Relaxed structures from a DFT study of the reaction C (adatom) + Si (top layer) → C (top layer) + Si (adatom) (incorporation of an adatom) on clean Si(001)-2×1, strained by −3.0% in its plane

They can include metastable forms and reference structures, such as a clean host or a free molecule. Learned potentials proposed many of the starting structures, and made any amorphous part.

A slab (CH32Si112), relaxed in r2SCAN+rVV10 with the first 64 atoms held:
145
Lattice="14.9135 0 0 0 14.9135 0 0 0 22.5" pbc="T T F"
H 1.864 0.753 6
H 5.593 0.753 6
H 9.321 0.753 6
H 13.049 0.753 6
H 1.864 2.975 6
H 5.593 2.975 6
H 9.321 2.975 6
H 13.049 2.975 6
H 1.864 4.482 6
H 5.593 4.482 6
H 9.321 4.482 6
H 13.049 4.482 6
H 1.864 6.704 6
H 5.593 6.704 6
H 9.321 6.704 6
H 13.049 6.704 6
H 1.864 8.21 6
H 5.593 8.21 6
H 9.321 8.21 6
H 13.049 8.21 6
H 1.864 10.432 6
H 5.593 10.432 6
H 9.321 10.432 6
H 13.049 10.432 6
H 1.864 11.938 6
H 5.593 11.938 6
H 9.321 11.938 6
H 13.049 11.938 6
H 1.864 14.16 6
H 5.593 14.16 6
H 9.321 14.16 6
H 13.049 14.16 6
Si 1.864 1.864 6.993
Si 5.593 1.864 6.993
Si 9.321 1.864 6.993
Si 13.049 1.864 6.993
Si 1.864 5.593 6.993
Si 5.593 5.593 6.993
Si 9.321 5.593 6.993
Si 13.049 5.593 6.993
Si 1.864 9.321 6.993
Si 5.593 9.321 6.993
Si 9.321 9.321 6.993
Si 13.049 9.321 6.993
Si 1.864 13.049 6.993
Si 5.593 13.049 6.993
Si 9.321 13.049 6.993
Si 13.049 13.049 6.993
Si 0 1.864 8.38
Si 3.728 1.864 8.38
Si 7.457 1.864 8.38
Si 11.185 1.864 8.38
Si 0 5.593 8.38
Si 3.728 5.593 8.38
Si 7.457 5.593 8.38
Si 11.185 5.593 8.38
Si 0 9.321 8.38
Si 3.728 9.321 8.38
Si 7.457 9.321 8.38
Si 11.185 9.321 8.38
Si 0 13.049 8.38
Si 3.728 13.049 8.38
Si 7.457 13.049 8.38
Si 11.185 13.049 8.38
Si 7.459 0.005 9.779
Si 11.243 -0.001 9.782
Si 3.746 3.745 9.756
Si 7.402 3.724 9.762
Si 11.217 3.726 9.756
Si 14.864 3.728 9.766
Si 11.221 7.45 9.768
Si 3.776 7.456 9.763
Si 7.418 7.454 9.76
Si 14.892 7.457 9.763
Si 3.78 11.185 9.79
Si 7.397 11.191 9.776
Si 11.2 11.193 9.772
Si 14.861 11.184 9.77
Si 3.782 14.903 9.756
Si 14.9 14.91 9.767
Si 9.315 3.671 11.045
Si 1.85 3.729 11.065
Si 9.317 7.442 11.062
Si 1.878 7.461 11.066
Si 1.854 11.19 11.062
Si 9.294 11.253 11.075
Si 1.892 14.912 11.067
Si 9.358 14.9 11.116
Si 13.03 3.715 11.236
Si 5.563 3.792 11.221
Si 5.597 7.47 11.238
Si 13.063 7.455 11.227
Si 13.024 11.184 11.242
Si 5.611 14.882 11.213
Si 13.085 14.889 11.246
Si 5.602 11.189 11.305
Si 1.894 1.865 12.427
Si 9.232 5.528 12.379
Si 1.856 5.594 12.426
Si 1.865 9.327 12.426
Si 9.258 9.35 12.356
Si 1.867 13.049 12.435
Si 5.522 1.883 12.534
Si 9.402 1.867 12.482
Si 9.28 13.068 12.52
Si 13.08 5.593 12.649
Si 13.091 1.848 12.659
Si 5.598 5.636 12.708
Si 5.629 9.292 12.718
Si 13.06 9.306 12.662
Si 13.039 13.028 12.695
Si 5.633 13.074 12.733
Si 7.464 1.943 13.77
Si 11.082 5.531 13.875
Si 11.061 9.324 13.89
Si 11.204 1.624 14.032
Si 3.682 1.756 13.978
Si 0.119 1.962 13.963
Si 0.091 5.453 13.988
Si 3.629 5.732 13.979
Si 7.568 5.771 14.019
Si 3.643 9.208 13.976
Si 7.619 9.161 13.997
Si 0.088 9.432 13.975
Si 0.087 12.915 13.986
Si 3.649 13.18 13.983
Si 11.094 13.152 14.018
Si 7.558 13.048 14.116
C 8.199 7.449 14.561
Si 9.976 7.421 14.613
Si 10.26 3.574 14.696
Si 2.762 3.731 14.713
Si 0.981 7.446 14.721
Si 2.748 11.195 14.724
Si 1.012 14.891 14.716
Si 10.1 11.219 14.771
Si 8.322 0.141 15.245
Si 8.006 3.731 15.301
Si 3.219 0.015 15.514
Si 0.554 3.7 15.513
Si 3.174 7.47 15.52
Si 7.917 11.069 15.458
Si 0.541 11.173 15.518
Si 10.707 14.868 15.574
Si 6.842 1.762 16.079

A slab (CH32Si112), relaxed in r2SCAN+rVV10 with the first 64 atoms held:
145
Lattice="14.9135 0 0 0 14.9135 0 0 0 22.5" pbc="T T F"
H 1.864 0.753 6
H 5.593 0.753 6
H 9.321 0.753 6
H 13.049 0.753 6
H 1.864 2.975 6
H 5.593 2.975 6
H 9.321 2.975 6
H 13.049 2.975 6
H 1.864 4.482 6
H 5.593 4.482 6
H 9.321 4.482 6
H 13.049 4.482 6
H 1.864 6.704 6
H 5.593 6.704 6
H 9.321 6.704 6
H 13.049 6.704 6
H 1.864 8.21 6
H 5.593 8.21 6
H 9.321 8.21 6
H 13.049 8.21 6
H 1.864 10.432 6
H 5.593 10.432 6
H 9.321 10.432 6
H 13.049 10.432 6
H 1.864 11.938 6
H 5.593 11.938 6
H 9.321 11.938 6
H 13.049 11.938 6
H 1.864 14.16 6
H 5.593 14.16 6
H 9.321 14.16 6
H 13.049 14.16 6
Si 1.864 1.864 6.993
Si 5.593 1.864 6.993
Si 9.321 1.864 6.993
Si 13.049 1.864 6.993
Si 1.864 5.593 6.993
Si 5.593 5.593 6.993
Si 9.321 5.593 6.993
Si 13.049 5.593 6.993
Si 1.864 9.321 6.993
Si 5.593 9.321 6.993
Si 9.321 9.321 6.993
Si 13.049 9.321 6.993
Si 1.864 13.049 6.993
Si 5.593 13.049 6.993
Si 9.321 13.049 6.993
Si 13.049 13.049 6.993
Si 0 1.864 8.38
Si 3.728 1.864 8.38
Si 7.457 1.864 8.38
Si 11.185 1.864 8.38
Si 0 5.593 8.38
Si 3.728 5.593 8.38
Si 7.457 5.593 8.38
Si 11.185 5.593 8.38
Si 0 9.321 8.38
Si 3.728 9.321 8.38
Si 7.457 9.321 8.38
Si 11.185 9.321 8.38
Si 0 13.049 8.38
Si 3.728 13.049 8.38
Si 7.457 13.049 8.38
Si 11.185 13.049 8.38
Si 11.278 7.452 9.735
Si 14.887 0.002 9.768
Si 3.758 3.732 9.777
Si 7.395 3.729 9.774
Si 11.202 3.727 9.77
Si 14.841 3.734 9.781
Si 3.78 7.455 9.755
Si 7.43 7.453 9.752
Si 14.909 7.454 9.764
Si 3.755 11.183 9.771
Si 7.384 11.191 9.761
Si 11.208 11.194 9.762
Si 14.854 11.188 9.769
Si 3.796 14.911 9.778
Si 7.442 14.908 9.777
Si 11.228 14.91 9.786
Si 9.372 7.415 10.983
Si 9.289 11.227 11.037
Si 1.883 0.004 11.061
Si 1.841 3.729 11.063
Si 9.298 3.702 11.069
Si 1.893 7.457 11.071
Si 1.845 11.183 11.062
Si 9.33 14.892 11.11
Si 5.6 7.446 11.219
Si 13.089 7.451 11.229
Si 13.02 11.198 11.246
Si 13.069 0.016 11.253
Si 5.578 3.746 11.272
Si 13.003 3.749 11.273
Si 5.572 11.171 11.261
Si 5.632 14.905 11.267
Si 9.341 9.307 12.258
Si 1.854 1.865 12.428
Si 1.862 5.59 12.432
Si 9.313 5.589 12.384
Si 1.872 9.324 12.433
Si 1.859 13.051 12.419
Si 9.295 1.854 12.453
Si 9.292 13.022 12.506
Si 13.076 9.311 12.642
Si 5.59 1.869 12.686
Si 13.029 1.878 12.698
Si 5.623 5.627 12.702
Si 13.027 5.631 12.711
Si 5.598 9.285 12.668
Si 5.597 13.028 12.703
Si 13.043 13.065 12.685
Si 7.651 9.117 13.801
Si 11.064 9.281 13.82
Si 7.628 5.792 13.949
Si 3.632 1.749 13.976
Si 11.065 1.778 13.998
Si 0.079 1.99 13.985
Si 7.525 2.016 14.009
Si 0.084 5.482 13.984
Si 3.648 5.718 13.98
Si 11.033 5.702 13.993
Si 3.653 9.197 13.987
Si 0.091 9.44 13.979
Si 0.089 12.936 13.975
Si 3.629 13.167 13.974
Si 11.112 13.222 14.027
Si 7.508 12.837 14.079
Si 0.988 0.007 14.722
Si 2.742 3.737 14.723
Si 0.995 7.46 14.729
C 8.113 7.484 14.66
Si 2.738 11.179 14.72
Si 10.227 11.219 14.677
Si 10.137 3.745 14.77
Si 8.388 14.889 14.8
Si 10.05 7.561 15.074
Si 7.934 3.901 15.433
Si 8.053 10.896 15.414
Si 3.191 0.001 15.514
Si 10.611 0.041 15.531
Si 0.536 3.735 15.518
Si 3.194 7.456 15.522
Si 0.532 11.189 15.513
Si 8.182 8.143 16.457
